Relaxed structures: amorphous SiO2/HfO2 with an oxide layer of 50% Ba and 50% Sm

Each slab has the added oxide between SiO2 below and HfO2 above. Learned potentials melted, quenched and relaxed it. DFT then relaxed only its middle, for up to 12 steps.

A slab (Ba4Hf24O106Si24Sm4), relaxed in r2SCAN:
162
Lattice="10.5 0 0 0 10.5 0 0 0 30" pbc="T T F"
O 9.89 1.242 5.435
O 2.17 0.05 5.475
O 4.675 0.869 5.501
O 7.197 1.579 5.678
O 4.207 8.718 5.837
O 5.341 3.475 5.956
Si 0.76 0.581 6.128
Si 3.661 10.243 6.105
Si 5.706 1.906 6.22
O 4.379 6.017 6.215
O 2.787 3.875 6.317
Si 8.631 1.666 6.428
Si 4.265 4.461 6.67
Si 4.683 7.5 6.827
O 0.191 9.733 6.835
O 8.65 3.185 7.017
O 0.354 4.46 6.986
O 1.183 1.843 7.053
O 6.298 7.531 7.089
Si 1.56 3.396 7.264
O 8.454 5.859 7.392
Si 9.352 4.511 7.621
O 8.646 0.603 7.67
O 3.704 10.429 7.73
O 5.608 1.663 7.837
Si 7.62 7.162 7.976
O 8.622 8.437 7.973
Si 9.533 9.768 7.977
O 3.813 7.754 8.183
O 4.452 4.374 8.294
Si 4.726 0.668 8.761
O 2.054 3.38 8.81
O 9.582 4.357 9.217
O 2.578 5.805 9.26
Si 3.216 4.343 9.355
O 7.145 6.926 9.519
O 9.997 9.963 9.502
Si 3.349 7.168 9.597
O 5.691 10.206 9.635
O 3.806 1.451 9.832
O 2.259 7.997 10.406
O 4.674 6.884 10.509
O 1.654 0.054 10.62
O 0.176 6.282 10.631
Si 10.116 4.772 10.669
Si 6.232 7.155 10.828
O 3.465 4.067 10.938
Si 0.121 10.136 10.995
Si 3.003 0.745 11.063
O 0.78 3.775 11.242
Si 5.646 10.083 11.268
Si 1.108 7.383 11.417
O 6.352 8.63 11.535
O 8.858 4.652 11.683
O 0.119 8.639 11.684
O 4.069 10.181 11.705
Si 2.248 3.515 11.902
O 6.69 6.147 12.006
O 9.939 0.502 12.131
O 6.483 0.67 12.088
O 2.555 1.921 12.071
O 1.746 6.779 12.735
Si 8.043 5.555 12.757
O 2.231 4.056 13.396
O 8.988 6.647 13.415
Si 6.28 1.372 13.609
O 5.185 2.502 13.706
Ba 8.471 9.296 13.707
Ba 4.684 4.923 13.808
O 7.819 1.961 13.875
O 7.298 4.593 13.864
Ba 0.718 1.755 14.144
Sm 0.542 5.538 14.197
O 9.635 3.765 14.461
O 6.155 0.114 14.616
Si 8.104 3.367 14.644
O 0.335 6.809 15.989
O 7.555 3.203 16.174
O 1.221 4.353 16.15
O 10.397 1.301 16.352
O 4.864 4.939 16.427
O 9.03 8.613 16.379
Sm 5.101 0.07 16.642
O 2.995 1.165 16.561
O 5.879 8.341 16.6
O 1.316 9.067 16.785
Si 0.009 8.128 16.92
O 8.203 5.753 17.042
Sm 3.083 3.434 17.314
Hf 0.003 5.239 17.438
Hf 7.514 7.659 17.427
Hf 6.501 4.464 17.478
Hf 1.29 0.516 17.553
Sm 8.653 1.637 17.82
Ba 3.754 7.204 17.842
O 6.843 0.327 17.919
O 5.197 2.877 18.094
O 10.294 7.346 18.374
O 9.935 10.371 18.362
O 1.505 2.35 18.539
O 1.608 5.637 18.529
O 6.133 6.255 18.548
O 9.715 3.725 18.599
O 4.524 9.93 18.927
O 7.23 3.446 19.339
O 7.595 8.364 19.291
O 1.627 10.251 19.505
O 3.407 3.986 19.629
Hf 6.594 10.198 19.821
O 8.296 0.704 20.111
Hf 5.18 3.123 20.127
Hf 1.015 6.82 20.137
O 2.664 7.864 20.145
Hf 10.132 10.313 20.308
Hf 1.867 2.934 20.383
Hf 8.934 3.905 20.404
O 8.42 5.735 20.35
Hf 6.702 6.727 20.435
Hf 3.321 9.962 20.467
O 3.155 1.509 20.699
O 5.73 1.303 20.843
O 0.245 1.672 20.918
O 0.491 4.802 20.867
O 5.706 4.982 20.918
O 0.078 8.433 20.917
O 5.692 8.517 20.921
O 4.176 3.211 22.529
O 9.427 3.204 22.525
O 4.168 6.72 22.533
O 9.42 6.714 22.526
O 4.166 10.217 22.53
O 9.417 10.215 22.524
O 1.454 3.212 22.718
O 6.703 3.212 22.717
O 1.446 6.714 22.725
O 6.695 6.715 22.727
O 1.444 10.215 22.724
O 6.694 10.213 22.726
Hf 0.332 1.464 23.01
Hf 5.582 1.464 23.013
Hf 0.337 4.96 23.009
Hf 5.586 4.962 23.014
Hf 0.331 8.465 23.011
Hf 5.58 8.466 23.018
Hf 2.919 3.212 24.112
Hf 8.171 3.209 24.109
Hf 2.917 6.714 24.115
Hf 8.17 6.712 24.111
Hf 2.915 10.215 24.114
Hf 8.167 10.213 24.111
O 1.768 1.467 24.539
O 4.21 1.465 24.487
O 7.02 1.466 24.538
O 9.46 1.459 24.483
O 1.774 4.962 24.538
O 4.214 4.963 24.483
O 7.026 4.96 24.538
O 9.465 4.958 24.477
O 1.768 8.465 24.538
O 4.209 8.47 24.491
O 7.021 8.463 24.541
O 9.461 8.464 24.481

A slab (Ba4Hf24O106Si24Sm4), relaxed in r2SCAN:
162
Lattice="10.5 0 0 0 10.5 0 0 0 29" pbc="T T F"
O 2.688 8.373 5.067
O 5.634 8.903 5.107
O 8.114 7.74 5.164
O 8.917 5.226 5.399
O 0.233 7.231 5.389
O 9.83 2.774 5.612
O 2.514 5.866 5.737
O 7.098 3.295 5.816
Si 9.237 6.753 5.827
Si 4.132 8.754 5.769
O 1.936 1.716 5.888
Si 1.753 7.309 5.915
Si 7.04 8.724 5.911
O 4.581 2.198 6.077
Si 8.638 3.799 6.113
O 4.945 4.82 6.058
O 7.721 10.191 6.13
Si 0.407 1.832 6.439
O 3.812 10.216 6.377
O 10.269 0.332 6.484
Si 5.612 3.394 6.481
Si 3.354 1.25 6.588
Si 3.883 5.871 6.632
O 4.424 7.41 6.657
Si 8.854 0.055 7.243
O 6.888 8.104 7.433
O 9.16 6.843 7.45
O 1.863 7.658 7.534
O 8.757 3.938 7.74
O 0.353 2.418 7.977
O 8.46 1.379 8.093
O 5.71 3.415 8.085
O 3.043 1.366 8.157
O 3.432 5.638 8.187
Si 8.254 7.881 8.305
O 9.001 9.326 8.287
Si 9.342 2.672 8.571
Si 2.546 6.866 8.812
O 3.536 7.976 9.423
Si 5.353 3.772 9.627
Si 3.053 1.862 9.711
O 3.83 3.284 9.8
O 1.463 6.305 9.79
O 8.106 7.471 9.832
O 5.694 5.303 10.017
O 9.259 2.832 10.143
Ba 6.53 0.273 10.221
O 1.63 2.125 10.438
O 3.814 0.762 10.66
O 6.215 2.878 10.737
O 5.582 8.732 10.785
Si 4.123 8.169 10.9
Si 8.111 7.624 11.445
Si 5.616 5.902 11.547
Si 9.194 2.558 11.737
O 4.214 6.697 11.686
O 3.056 9.011 11.784
O 7.931 9.181 11.917
O 8.763 1.01 11.969
Ba 1.578 5.539 11.994
O 6.943 6.685 12.002
Si 1.651 2.245 12.092
O 9.538 7.17 12.081
Si 3.417 0.039 12.178
O 0.123 2.775 12.437
Si 6.473 3.305 12.374
O 8.124 3.593 12.352
O 5.575 4.646 12.547
O 2.013 0.765 12.65
O 2.642 3.308 12.694
Si 8.689 10.193 12.975
O 4.608 0.242 13.177
O 10.121 9.477 13.312
O 6.178 2.336 13.539
Si 10.097 7.817 13.52
O 1.018 7.194 13.808
O 7.947 0.006 14.339
O 8.915 7.631 14.601
Ba 3.828 2.414 14.863
O 3.679 8.952 15.175
Sm 5.609 9.841 15.225
Ba 8.262 2.755 15.49
Sm 2.453 7.378 15.63
O 6.726 5.011 15.854
O 3.464 5.093 15.995
Hf 8.155 6.399 16.047
O 9.661 5.128 16.099
O 5.809 1.399 16.203
O 6.596 8.03 16.201
Sm 9.408 9.753 16.166
O 10.395 1.247 16.392
O 0.477 8.15 16.52
Hf 5.125 4.938 17.019
Sm 1.031 4.788 17.489
O 2.286 2.704 17.807
O 7.656 2.632 17.921
O 2.478 6.931 17.927
O 8.074 7.012 17.921
O 5.042 9.91 17.869
O 7.584 10.081 17.948
Hf 6.159 1.281 18.166
O 4.948 3.357 18.159
O 10.179 9.936 18.212
O 2.153 10.051 18.182
Hf 0.762 1.303 18.257
O 5.204 6.388 18.322
Hf 6.279 8.314 18.276
O 10.342 3.297 18.547
Hf 0.891 8.286 18.539
O 0.117 6.258 18.864
Hf 3.392 2.881 19.491
Hf 3.616 10.05 19.532
O 4.697 1.281 19.614
Hf 8.685 2.928 19.588
Hf 3.556 6.726 19.613
Hf 8.887 6.628 19.715
Hf 8.788 10.063 19.687
O 9.927 1.248 19.834
O 4.774 8.353 19.783
O 2.737 4.807 19.863
O 9.972 8.369 20.043
O 7.396 1.24 20.098
O 2.187 1.324 20.089
O 7.925 4.812 20.063
O 2.268 8.276 20.137
O 7.434 8.295 20.051
O 8.678 3.046 21.762
O 3.427 3.054 21.76
O 3.433 6.546 21.76
O 8.682 6.548 21.76
O 3.432 10.044 21.763
O 8.681 10.046 21.762
O 0.902 3.047 21.957
O 6.152 3.047 21.956
O 0.908 6.549 21.952
O 6.157 6.548 21.959
O 0.905 10.047 21.958
O 6.155 10.046 21.954
Hf 2.018 1.298 22.247
Hf 7.269 1.297 22.246
Hf 2.021 4.798 22.244
Hf 7.269 4.797 22.246
Hf 2.024 8.298 22.246
Hf 7.274 8.297 22.247
Hf 4.681 3.047 23.344
Hf 9.932 3.046 23.346
Hf 4.686 6.547 23.346
Hf 9.939 6.547 23.341
Hf 4.689 10.045 23.344
Hf 9.936 10.045 23.346
O 3.392 1.303 23.715
O 8.641 1.298 23.719
O 3.389 4.8 23.721
O 8.642 4.8 23.717
O 3.397 8.296 23.72
O 8.648 8.299 23.72
O 0.582 1.296 23.773
O 5.832 1.296 23.769
O 0.582 4.798 23.767
O 5.831 4.796 23.77
O 0.589 8.296 23.769
O 5.838 8.299 23.771

A slab (Ba4Hf24O106Si24Sm4), relaxed in r2SCAN:
162
Lattice="10.5 0 0 0 10.5 0 0 0 30" pbc="T T F"
O 8.064 9.692 5.451
O 6.904 7.275 5.692
O 8.141 2.042 5.893
O 1.685 6.778 5.962
O 9.667 7.594 5.967
O 1.143 9.414 5.956
O 4.306 6.373 6.089
Si 8.178 8.204 6.156
O 1.596 1.596 6.27
O 2.412 4.269 6.33
Si 8.206 0.493 6.446
Si 0.683 7.931 6.49
O 10.346 3.455 6.645
Si 2.838 5.842 6.616
Si 5.647 7.048 6.745
Si 0.858 0.258 6.838
Si 1.409 3.101 6.903
O 9.749 0.4 6.96
Si 8.802 3.103 6.969
O 8.108 4.556 7.144
O 6.993 0.261 7.541
O 5.395 8.51 7.474
O 7.948 8.412 7.777
O 6.148 6.028 7.893
O 0.767 7.976 8.12
O 2.857 6.079 8.21
Si 6.639 9.309 8.209
O 8.52 2.298 8.366
O 1.36 10.481 8.361
O 1.627 2.932 8.49
Si 7.375 5.182 8.461
Si 0.899 9.18 9.211
O 8.682 5.627 9.277
O 6.852 3.969 9.395
Si 7.429 2.471 9.541
O 6.128 1.536 9.636
Si 2.259 6.749 9.588
O 0.762 6.144 9.836
O 6.825 9.16 9.813
O 3.701 2.624 9.927
O 2.123 8.384 9.979
Si 2.061 2.579 10.07
O 10.256 9.713 10.204
Si 9.747 6.125 10.365
Si 4.77 1.574 10.547
O 3.322 6.269 10.711
O 9.039 7.524 10.681
O 1.681 1.218 10.805
O 4.293 0.119 10.931
O 8.269 2.441 10.893
Si 7.651 8.345 10.982
O 1.515 3.754 11.141
O 9.868 5.235 11.738
O 6.617 7.406 11.744
Si 9.899 9.898 11.8
O 5.194 2.313 11.988
O 8.355 9.407 11.996
O 9.861 0.944 12.332
Si 0.8 4.588 12.334
Si 3.193 6.56 12.309
Sm 2.579 10.328 12.333
Si 8.562 1.888 12.376
Ba 6.662 4.793 12.555
O 1.72 5.936 12.704
O 3.256 8.129 12.733
O 0.516 9.184 12.691
O 7.297 0.993 12.849
O 4.42 5.937 13.136
Si 5.846 1.519 13.245
O 8.645 3.178 13.291
Sm 5.484 7.959 13.599
O 5.071 0.144 13.734
O 0.554 4.013 13.82
O 5.877 2.619 14.397
Ba 0.432 7.452 14.54
O 6.826 6.58 14.637
O 2.724 0.523 14.684
Si 4.185 0.142 15.174
Hf 9.506 3.357 15.194
O 4.331 9.016 15.467
O 8.513 1.73 15.733
O 7.869 4.281 15.883
O 2.528 7.135 16.074
O 5.052 0.906 16.32
Hf 6.652 2.477 16.272
Ba 2.733 4.436 16.427
Hf 7.271 6.128 16.495
O 8.927 7.198 16.488
O 0.239 3.702 16.648
Si 3.833 7.904 16.603
O 5.381 3.911 16.843
O 5.143 6.926 16.835
Ba 10.294 0.44 17.48
O 3.798 8.678 18.033
O 6.595 2.075 18.357
Sm 10.319 7.11 18.381
O 1.052 8.966 18.434
O 1.345 2.145 18.526
O 9.11 2.302 18.489
O 9.089 5.201 18.504
O 1.325 5.411 18.52
O 6.596 5.682 18.565
Sm 5.125 0.249 18.68
O 6.424 8.825 18.677
Hf 10.46 3.705 18.864
Hf 5.368 3.809 18.861
O 4.021 5.295 19.068
Hf 5.144 7.198 19.059
O 4.024 2.46 19.274
O 8.806 0.056 19.732
O 3.453 0.052 20.018
O 8.805 7.374 20.011
Hf 7.959 1.935 20.073
Hf 2.15 9.023 20.072
Hf 2.33 1.793 20.181
Hf 7.948 5.461 20.176
Hf 2.372 5.685 20.215
Hf 7.67 9.046 20.241
O 3.551 7.437 20.282
O 9.083 3.712 20.546
O 6.494 3.777 20.547
O 6.419 0.321 20.628
O 1.395 3.772 20.599
O 1.049 7.197 20.607
O 1.066 0.227 20.694
O 6.337 7.157 20.701
O 2.31 1.995 22.298
O 7.565 1.992 22.306
O 2.314 5.491 22.298
O 7.565 5.485 22.303
O 2.31 8.989 22.297
O 7.559 8.995 22.305
O 5.035 1.991 22.491
O 10.286 1.995 22.502
O 5.038 5.491 22.5
O 10.286 5.495 22.495
O 5.034 8.994 22.5
O 10.28 8.992 22.49
Hf 0.895 0.241 22.778
Hf 6.15 0.243 22.789
Hf 0.901 3.745 22.783
Hf 6.152 3.74 22.786
Hf 0.899 7.245 22.78
Hf 6.148 7.243 22.786
Hf 3.562 1.991 23.882
Hf 8.813 1.992 23.893
Hf 3.562 5.49 23.886
Hf 8.815 5.492 23.888
Hf 3.559 8.991 23.885
Hf 8.813 8.991 23.887
O 2.263 0.241 24.251
O 4.704 0.246 24.31
O 7.516 0.246 24.265
O 9.958 0.237 24.306
O 2.264 3.747 24.261
O 4.706 3.737 24.305
O 7.516 3.741 24.264
O 9.96 3.747 24.311
O 2.267 7.243 24.255
O 4.708 7.241 24.311
O 7.519 7.241 24.256
O 9.961 7.244 24.308

A slab (Ba4Hf24O106Si24Sm4), relaxed in r2SCAN:
162
Lattice="10.5 0 0 0 10.5 0 0 0 30" pbc="T T F"
O 3.106 8.949 5.417
O 0.48 10.253 5.446
O 5.95 8.423 5.568
O 4.925 0.256 5.897
O 8.492 9.428 6.004
O 8.967 1.576 6.146
Si 4.584 9.181 6.095
Si 1.683 9.349 6.14
O 7.892 6.78 6.243
Si 9.61 0.079 6.324
Si 7.364 8.308 6.412
O 0.907 7.991 6.533
O 6.48 2.259 6.66
O 8.209 4.13 6.836
O 10.202 5.732 6.955
Si 5.309 1.259 7.101
Si 8.014 2.541 7.068
Si 8.597 5.654 7.187
O 3.987 2.076 7.47
O 2.145 10.183 7.452
Si 0.682 6.831 7.611
O 4.511 8.769 7.689
O 10.131 0.107 7.882
O 2.105 6.207 7.983
O 7.072 8.589 7.995
Si 1.116 0.447 8.445
O 5.833 0.377 8.364
O 1.533 2.036 8.43
O 8.243 2.182 8.64
Si 5.747 9.278 8.634
Si 3.064 2.583 8.668
O 3.358 4.165 8.736
O 8.265 6.064 8.737
O 0.012 7.313 9.016
Si 2.675 5.5 9.303
Si 9.227 6.78 9.858
O 1.491 10.486 9.937
Si 7.565 1.759 10.078
O 5.505 8.702 10.118
O 3.4 2.141 10.158
O 1.482 4.849 10.185
O 3.41 6.61 10.202
O 5.961 1.967 10.331
O 8.056 0.295 10.622
O 8.671 7.966 10.786
O 9.766 5.736 11.029
O 6.384 6.235 11.137
Si 4.581 1.813 11.221
Si 2.364 10.356 11.294
O 8.281 2.486 11.367
Si 5.766 7.655 11.366
O 3.938 0.282 11.537
Si 0.762 5.294 11.53
O 2.268 8.763 11.533
Si 2.938 7.326 11.586
Si 8.398 0.863 12.197
O 1.74 6.416 12.239
O 4.369 7.55 12.336
Si 8.351 8.382 12.329
O 1.471 0.57 12.432
O 6.712 8.521 12.409
O 4.614 2.778 12.483
O 0.534 4.11 12.576
Ba 7.695 4.683 12.586
O 9.013 9.819 12.708
O 6.952 0.82 12.997
O 9.561 1.59 13.242
Si 0.518 0.976 13.641
O 8.769 7.456 13.591
Si 1.007 3.89 14.132
O 1.236 2.268 14.376
O 2.434 4.532 14.44
Si 6.683 1.323 14.525
O 6.974 2.933 14.569
Sm 4.512 3.49 14.61
Ba 5.412 8.862 14.765
O 0.446 10.412 14.84
O 5.155 1.021 14.959
O 10.256 4.343 15.039
O 5.284 5.586 15.176
Sm 9.212 8.983 15.303
O 7.821 0.532 15.443
Sm 9.097 2.56 15.821
Ba 2.232 6.495 16.02
Ba 2.444 0.731 16.441
O 7.441 8.014 16.622
Sm 6.658 5.765 16.729
O 0.307 8.134 16.663
O 3.767 8.632 16.702
O 3.838 3.033 16.775
O 7.591 3.647 17.103
O 0.174 2.187 17.37
O 5.613 7.154 18.431
O 9.113 6.967 18.531
O 2.233 7.186 18.539
Hf 3.896 3.418 18.647
O 2.108 4.56 18.587
O 5.646 4.654 18.598
Hf 0.37 8.237 18.622
Hf 3.921 8.484 18.639
O 9.177 9.595 18.581
O 2.033 9.734 18.624
O 5.775 9.698 18.631
Hf 7.451 8.304 18.653
Hf 0.591 3.167 18.995
Hf 7.241 3.298 19.002
O 9.236 4.098 19.031
O 2.529 2.005 19.176
O 5.37 2.174 19.37
O 7.74 1.483 19.669
Hf 9.215 0.254 20.227
Hf 2.014 0.393 20.228
Hf 5.849 0.415 20.162
O 0.236 1.594 20.22
Hf 9.19 5.769 20.192
Hf 2.187 5.891 20.2
Hf 5.584 5.96 20.229
O 0.405 6.926 20.285
O 7.38 6.962 20.288
O 3.926 7.127 20.389
O 3.938 10.031 20.526
O 3.908 4.517 20.622
O 7.315 4.446 20.689
O 0.557 4.46 20.738
O 0.42 9.585 20.674
O 7.455 9.652 20.689
O 2.175 0.374 22.331
O 5.676 0.374 22.335
O 9.176 0.375 22.335
O 2.177 5.626 22.34
O 5.676 5.622 22.338
O 9.18 5.626 22.337
O 2.18 3.099 22.53
O 5.679 3.095 22.531
O 9.18 3.099 22.535
O 2.179 8.347 22.533
O 5.68 8.345 22.529
O 9.178 8.347 22.531
Hf 0.429 4.214 22.822
Hf 3.93 4.213 22.82
Hf 7.429 4.211 22.82
Hf 0.428 9.462 22.816
Hf 3.93 9.46 22.815
Hf 7.43 9.462 22.818
Hf 2.179 1.624 23.917
Hf 5.678 1.623 23.921
Hf 9.179 1.624 23.921
Hf 2.178 6.876 23.925
Hf 5.678 6.875 23.921
Hf 9.178 6.875 23.922
O 0.428 0.329 24.288
O 3.928 0.328 24.286
O 7.429 0.328 24.292
O 0.431 2.769 24.345
O 3.928 2.77 24.345
O 7.427 2.769 24.347
O 0.428 5.58 24.296
O 3.93 5.579 24.293
O 7.429 5.579 24.291
O 0.428 8.023 24.345
O 3.93 8.021 24.346
O 7.427 8.02 24.346

A slab (Ba4Hf24O106Si24Sm4), relaxed in r2SCAN:
162
Lattice="10.5 0 0 0 10.5 0 0 0 30" pbc="T T F"
O 5.563 3.87 5.499
O 8.309 4.967 5.513
O 2.836 3.386 5.734
O 0.028 6.51 5.773
O 0.514 9.245 5.889
O 0.252 3.848 5.997
O 1.137 1.319 6.191
Si 7.028 4.199 6.201
Si 9.777 5.136 6.235
O 6.629 0.207 6.394
O 9.182 0.542 6.413
O 7.637 2.713 6.409
Si 4.324 3.213 6.375
O 4.456 1.588 6.504
Si 1.472 2.885 6.47
Si 0.607 7.782 6.603
O 4.326 9.26 6.553
Si 0.201 0.11 6.724
Si 5.103 0.162 6.946
Si 7.81 1.194 6.909
O 2.194 7.564 6.921
O 6.644 5.121 7.496
Si 3.623 8.075 7.492
O 4.559 6.758 7.705
O 4.365 4.037 7.798
O 9.522 5.233 7.822
O 10.154 7.907 7.926
O 1.792 2.909 8.061
Si 5.218 5.362 8.264
O 0.399 10.289 8.345
O 7.838 1.337 8.511
O 5.194 0.178 8.553
O 3.38 8.829 8.917
Si 10.381 8.952 9.158
Si 9.467 4.75 9.416
O 8.888 9.488 9.539
Si 1.59 3.067 9.629
Si 4.259 10.015 9.68
O 8.404 3.52 9.797
Si 7.445 2.125 9.858
O 5.843 2.508 9.904
O 0.492 4.279 9.882
O 5.128 5.488 9.882
O 3.573 0.904 10.155
O 3.078 3.392 10.25
O 0.997 1.776 10.361
O 9.18 6.085 10.351
Si 4.315 2.302 10.544
O 0.447 8.158 10.452
O 7.776 0.929 11.002
O 5.07 9.456 10.958
Si 8.72 10.059 11.047
Si 4.539 6.088 11.322
Si 9.72 7.316 11.287
O 3.091 6.784 11.382
O 10.121 0.033 11.642
O 8.611 8.488 11.735
Si 0.854 1.085 11.844
O 5.73 7.111 11.815
O 4.553 2.377 12.115
O 2.046 0.112 12.315
Si 5.349 8.597 12.314
O 4.407 4.903 12.463
O 0.014 6.871 12.608
Sm 1.927 8.482 12.688
O 6.8 3.818 12.826
Ba 1.655 4.626 12.777
O 0.553 2.232 12.912
Si 5.26 3.588 12.986
O 4.081 8.539 13.319
O 6.518 9.225 13.276
O 6.352 1.243 13.94
O 8.728 0.011 14.121
Ba 8.676 2.928 14.097
Si 7.167 10.396 14.266
O 4.652 3.144 14.473
Ba 9.011 7.872 14.651
O 0.507 4.145 14.906
O 1.377 8.835 14.962
Si 5.295 1.753 15.126
Ba 1.796 1.466 15.274
O 4.221 0.595 15.393
O 6.465 7.022 15.362
Sm 4.879 8.561 15.459
O 6.782 9.89 15.795
O 6.299 2.151 16.302
O 8.234 4.865 16.428
Sm 0.103 4.683 16.935
O 3.372 7.661 16.9
Hf 1.549 8.505 16.912
Hf 7.104 6.375 17.111
O 0.219 7.041 17.199
O 8.365 8.187 17.204
O 1.266 2.629 17.5
O 5.831 8.033 17.815
Hf 7.143 9.667 17.849
Sm 7.217 3.114 17.971
O 2.744 9.903 17.956
O 5.882 5.071 18.137
O 0.138 9.657 18.171
O 7.991 0.943 18.595
O 9.307 3.674 18.642
O 1.772 4.926 18.624
Hf 4.061 8.341 18.772
O 8.281 6.362 18.927
Hf 9.724 7.876 18.894
O 5.41 10.215 18.865
O 1.953 7.904 19.233
Hf 1.593 2.947 19.362
O 5.451 2.661 19.495
O 8.114 9.107 19.661
Hf 1.735 10.132 19.706
O 2.937 1.423 19.795
O 0.411 1.285 19.911
O 4.11 6.574 19.855
Hf 9.219 0.307 20.025
Hf 5.217 4.772 19.972
Hf 9.069 4.969 20.099
Hf 4.777 0.966 20.191
Hf 2.016 6.05 20.153
O 10.485 6.504 20.205
O 3.376 4.098 20.545
O 7.158 4.261 20.582
O 0.02 9.253 20.596
O 3.603 9.479 20.555
O 0.322 3.972 20.678
O 1.858 0.068 22.186
O 5.363 0.066 22.185
O 8.861 0.07 22.186
O 1.867 5.318 22.199
O 5.366 5.318 22.199
O 8.868 5.323 22.206
O 1.862 2.792 22.391
O 5.365 2.791 22.388
O 8.864 2.795 22.394
O 1.867 8.039 22.383
O 5.365 8.037 22.384
O 8.866 8.041 22.392
Hf 0.115 3.909 22.687
Hf 3.614 3.907 22.68
Hf 7.114 3.909 22.685
Hf 0.116 9.157 22.668
Hf 3.615 9.155 22.666
Hf 7.114 9.154 22.67
Hf 1.861 1.317 23.774
Hf 5.363 1.317 23.773
Hf 8.861 1.317 23.775
Hf 1.868 6.572 23.781
Hf 5.365 6.57 23.782
Hf 8.867 6.574 23.788
O 0.11 0.022 24.143
O 3.613 0.024 24.137
O 7.111 0.022 24.142
O 0.112 2.463 24.209
O 3.612 2.464 24.203
O 7.111 2.464 24.207
O 0.123 5.276 24.163
O 3.618 5.275 24.154
O 7.115 5.275 24.16
O 0.119 7.72 24.201
O 3.616 7.72 24.202
O 7.114 7.718 24.203

A slab (Ba4Hf24O106Si24Sm4), relaxed in r2SCAN:
162
Lattice="10.5 0 0 0 10.5 0 0 0 30" pbc="T T F"
O 8.124 0.929 5.448
O 9.106 3.44 5.649
O 7.974 6.078 5.592
O 0.269 1.223 5.72
O 7.489 8.835 5.665
O 5.513 0.102 5.761
Si 9.298 1.867 6.086
Si 7.098 10.354 6.11
O 2.879 0.58 6.26
Si 7.268 7.373 6.346
O 4.642 2.486 6.353
Si 8.251 4.642 6.37
O 5.643 7.14 6.385
O 1.047 9.253 6.525
Si 1.318 0.357 6.641
Si 4.408 0.924 6.645
O 6.774 4.021 6.57
O 4.247 4.987 6.607
O 2.831 7.26 6.704
Si 5.257 3.793 7.039
Si 4.265 6.544 7.027
Si 1.547 7.996 7.431
O 7.22 0.104 7.722
O 9.171 1.807 7.706
O 0.276 7.023 7.713
O 9.016 5.047 7.76
O 8.074 7.434 7.779
O 4.71 0.629 8.235
O 1.049 0.831 8.177
Si 9.333 6.546 8.334
O 5.75 8.758 8.538
O 4.401 6.579 8.649
O 5.366 3.629 8.652
O 2.059 8.61 8.838
Si 6.03 10.327 8.775
Si 10.263 1.562 8.859
O 2.837 3.448 9.212
O 0.253 3.003 9.478
Si 5.158 7.659 9.563
Si 4.325 3.269 9.819
O 9.433 6.574 9.937
O 9.594 0.741 10.125
O 6.43 0.215 10.27
Si 1.589 3.462 10.266
Si 2.563 8.716 10.347
O 4.408 1.802 10.469
O 6.203 6.903 10.493
O 4.157 8.477 10.536
O 2.311 10.174 10.949
O 4.613 4.3 11.049
O 1.468 4.896 11.011
O 9.894 8.883 11.125
O 1.964 7.511 11.22
Si 5.587 1.097 11.384
O 1.9 2.369 11.416
Si 9.502 7.343 11.363
Si 9.56 10.43 11.571
O 6.468 2.454 11.768
Si 6.759 6.47 11.932
Si 1.942 0.87 11.989
O 7.017 4.865 11.963
Si 1.561 6.16 12.037
O 8.11 7.292 12.128
Si 5.718 3.853 12.163
O 0.372 0.487 12.373
O 10.489 6.538 12.387
O 5.038 0.324 12.602
O 8.492 0.089 12.747
O 5.834 6.729 13.217
O 2.63 0.755 13.42
O 2.379 6.096 13.392
Ba 8.595 3.119 13.451
O 5.11 3.863 13.624
Ba 3.742 8.856 13.563
O 6.167 9.055 14.074
Si 6.448 7.545 14.633
O 7.277 1.571 14.655
O 0.088 2.531 14.718
Sm 0.775 0.419 14.757
Hf 7.577 10.218 14.805
Sm 4.116 5.318 15.041
O 7.985 7.511 15.034
Ba 0.083 6.972 15.319
Ba 4.797 1.772 15.383
O 5.206 7.112 15.609
O 1.91 9.25 15.78
O 9.317 10.171 15.936
O 2.127 1.63 16.208
O 9.837 4.644 16.227
O 2.171 4.765 16.251
Hf 0.802 3.214 16.402
O 6.31 10.141 16.402
O 5.106 4.125 16.59
Sm 2.122 10.36 17.735
O 0.122 1.497 17.836
Hf 9.162 0.024 17.936
O 0.663 6.617 18.035
O 4.236 0.865 18.116
O 7.529 1.242 18.14
O 3.997 6.373 18.09
O 7.153 6.357 18.15
O 7.395 3.792 18.154
Hf 2.29 5.275 18.224
Hf 5.653 4.839 18.332
Sm 9.153 5.126 18.281
Hf 6.038 10.365 18.313
O 0.81 3.87 18.516
O 0.116 9.342 18.616
O 7.838 9.208 18.71
O 3.5 3.815 18.84
O 5.465 8.722 19.371
O 2.466 8.757 19.461
Hf 4.086 2.155 19.713
Hf 7.484 2.523 19.715
Hf 3.963 7.494 19.744
Hf 7.273 7.557 19.666
Hf 0.628 7.746 19.662
Hf 0.266 2.33 19.752
O 5.688 3.474 19.908
O 9.209 3.606 20.025
O 9.244 1 20.123
O 2.154 1.369 20.074
O 9.218 6.784 20.07
O 5.827 0.975 20.192
O 2.185 6.249 20.18
O 5.662 6.261 20.245
O 0.457 2.239 21.843
O 3.957 2.246 21.839
O 7.457 2.246 21.841
O 0.461 7.489 21.846
O 3.958 7.497 21.844
O 7.457 7.498 21.846
O 0.459 4.963 22.037
O 3.958 4.971 22.04
O 7.461 4.972 22.034
O 0.458 10.213 22.028
O 3.959 10.219 22.041
O 7.457 10.22 22.04
Hf 2.207 0.833 22.321
Hf 5.707 0.836 22.327
Hf 9.209 0.835 22.322
Hf 2.208 6.084 22.329
Hf 5.71 6.088 22.325
Hf 9.212 6.086 22.328
Hf 0.458 3.495 23.428
Hf 3.957 3.498 23.425
Hf 7.458 3.502 23.424
Hf 3.957 8.748 23.43
Hf 0.458 8.75 23.426
Hf 7.457 8.752 23.431
O 2.207 2.203 23.793
O 5.705 2.208 23.796
O 9.207 2.205 23.794
O 5.71 4.648 23.849
O 2.211 7.456 23.8
O 5.706 7.457 23.799
O 9.208 7.457 23.799
O 2.206 4.645 23.857
O 9.208 4.647 23.854
O 2.203 9.898 23.852
O 5.708 9.899 23.858
O 9.212 9.9 23.851
